Relaxed structures: Mg6In2N

One point defect at a time was put into Mg6In2N: N vacancy; Ne interstitial. The perfect cell has 36 atoms. Its lattice was held, and the atoms relaxed.

Mg6In2N (P4/mmm), relaxed in PBEsol:
{"group": "P4/mmm", "cell": {"a": 4.38, "c": 8.915}, "sites": [["In", "2h", 0.5, 0.5, 0.263], ["Mg", "2e", 0, 0.5, 0.5], ["Mg", "2f", 0, 0.5, 0], ["Mg", "2g", 0, 0, 0.2394], ["N", "1a", 0, 0, 0]]}

Mg6In2N (P4/mmm), relaxed in r2SCAN+D3(BJ):
{"group": "P4/mmm", "cell": {"a": 4.355, "c": 8.858}, "sites": [["In", "2h", 0.5, 0.5, 0.2631], ["Mg", "2e", 0, 0.5, 0.5], ["Mg", "2f", 0, 0.5, 0], ["Mg", "2g", 0, 0, 0.2393], ["N", "1a", 0, 0, 0]]}

A neutral N vacancy in Mg6In2N (P4/mmm), 36-atom cell, relaxed in r2SCAN:
{"group": "I4/mmm", "cell": {"a": 8.768, "c": 17.888}, "sites": [["In", "16m", 0.2452, 0.2452, 0.1304], ["Mg", "4e", 0, 0, 0.1248], ["Mg", "4e", 0, 0, 0.3817], ["Mg", "8g", 0, 0.5, 0.1196], ["Mg", "8i", 0, 0.2575, 0], ["Mg", "8j", 0, 0.2495, 0.5], ["Mg", "16n", 0, 0.252, 0.2518], ["N", "2b", 0, 0, 0.5], ["N", "4c", 0, 0.5, 0]]}

A neutral N vacancy in Mg6In2N (P4/mmm), 36-atom cell, relaxed in PBEsol:
{"group": "I4/mmm", "cell": {"a": 8.759, "c": 17.831}, "sites": [["In", "16m", 0.2455, 0.2455, 0.1302], ["Mg", "4e", 0, 0, 0.1244], ["Mg", "4e", 0, 0, 0.3809], ["Mg", "8g", 0, 0.5, 0.1203], ["Mg", "8i", 0, 0.2565, 0], ["Mg", "8j", 0, 0.2495, 0.5], ["Mg", "16n", 0, 0.2517, 0.2517], ["N", "2b", 0, 0, 0.5], ["N", "4c", 0, 0.5, 0]]}

A neutral Ne interstitial in Mg6In2N (P4/mmm), 36-atom cell, relaxed in r2SCAN:
{"group": "I4/mmm", "cell": {"a": 8.768, "c": 17.888}, "sites": [["In", "4e", 0, 0, 0.1537], ["In", "4e", 0, 0, 0.3689], ["In", "8g", 0, 0.5, 0.1317], ["Mg", "8i", 0, 0.2851, 0], ["Mg", "8j", 0, 0.2412, 0.5], ["Mg", "16m", 0.2436, 0.2436, 0.1193], ["Mg", "16n", 0, 0.2554, 0.2548], ["N", "8h", 0.2456, 0.2456, 0], ["Ne", "2a", 0, 0, 0]]}

A neutral Ne interstitial in Mg6In2N (P4/mmm), 36-atom cell, relaxed in PBEsol:
{"group": "I4/mmm", "cell": {"a": 8.759, "c": 17.831}, "sites": [["In", "4e", 0, 0, 0.1533], ["In", "4e", 0, 0, 0.3688], ["In", "8g", 0, 0.5, 0.1318], ["Mg", "8i", 0, 0.285, 0], ["Mg", "8j", 0, 0.2405, 0.5], ["Mg", "16m", 0.2437, 0.2437, 0.1199], ["Mg", "16n", 0, 0.255, 0.2548], ["N", "8h", 0.2464, 0.2464, 0], ["Ne", "2a", 0, 0, 0]]}

A neutral Ne interstitial in Mg6In2N (P4/mmm), 36-atom cell, relaxed in r2SCAN+D3(BJ):
{"group": "I4/mmm", "cell": {"a": 8.711, "c": 17.716}, "sites": [["In", "4e", 0, 0, 0.131], ["In", "4e", 0, 0, 0.3467], ["In", "8g", 0, 0.5, 0.1315], ["Mg", "8i", 0, 0.2415, 0], ["Mg", "8j", 0, 0.2845, 0.5], ["Mg", "16m", 0.2437, 0.2437, 0.38], ["Mg", "16n", 0, 0.2555, 0.2453], ["N", "8h", 0.2456, 0.2456, 0.5], ["Ne", "2b", 0, 0, 0.5]]}
